Relaxed crystal structures

V5GeB2 (I4/mcm), relaxed in r2SCAN:
{"group": "I4/mcm", "cell": {"a": 5.788, "c": 10.812}, "sites": [["V", "4c", 0, 0, 0], ["V", "16l", 0.1685, 0.6685, 0.1347], ["Ge", "4a", 0, 0, 0.25], ["B", "8h", 0.384, 0.884, 0]]}

V5SnB2 (I4/mcm), relaxed in r2SCAN:
{"group": "I4/mcm", "cell": {"a": 5.882, "c": 11.483}, "sites": [["V", "4c", 0, 0, 0], ["V", "16l", 0.1674, 0.6674, 0.1232], ["Sn", "4a", 0, 0, 0.25], ["B", "8h", 0.3817, 0.8817, 0]]}

V5B2Sb (I4/mcm), relaxed in r2SCAN:
{"group": "I4/mcm", "cell": {"a": 5.887, "c": 11.357}, "sites": [["V", "4c", 0, 0, 0], ["V", "16l", 0.1667, 0.6667, 0.1254], ["Sb", "4a", 0, 0, 0.25], ["B", "8h", 0.3822, 0.8822, 0]]}

V5GaB2 (I4/mcm), relaxed in r2SCAN:
{"group": "I4/mcm", "cell": {"a": 5.797, "c": 10.882}, "sites": [["V", "4c", 0, 0, 0], ["V", "16l", 0.1701, 0.6701, 0.1328], ["Ga", "4a", 0, 0, 0.25], ["B", "8h", 0.384, 0.884, 0]]}

NbV2B2 (P4/mbm), relaxed in r2SCAN:
{"group": "P4/mbm", "cell": {"a": 5.861, "c": 6.272}, "sites": [["V", "4e", 0, 0, 0.2355], ["V", "4g", 0.1802, 0.6802, 0], ["Nb", "4h", 0.1802, 0.6802, 0.5], ["B", "8k", 0.3905, 0.8905, 0.2356]]}

V5B2Te (I4/mcm), relaxed in r2SCAN:
{"group": "I4/mcm", "cell": {"a": 5.873, "c": 11.35}, "sites": [["V", "4c", 0, 0, 0], ["V", "16l", 0.167, 0.667, 0.126], ["Te", "4a", 0, 0, 0.25], ["B", "8h", 0.3827, 0.8827, 0]]}
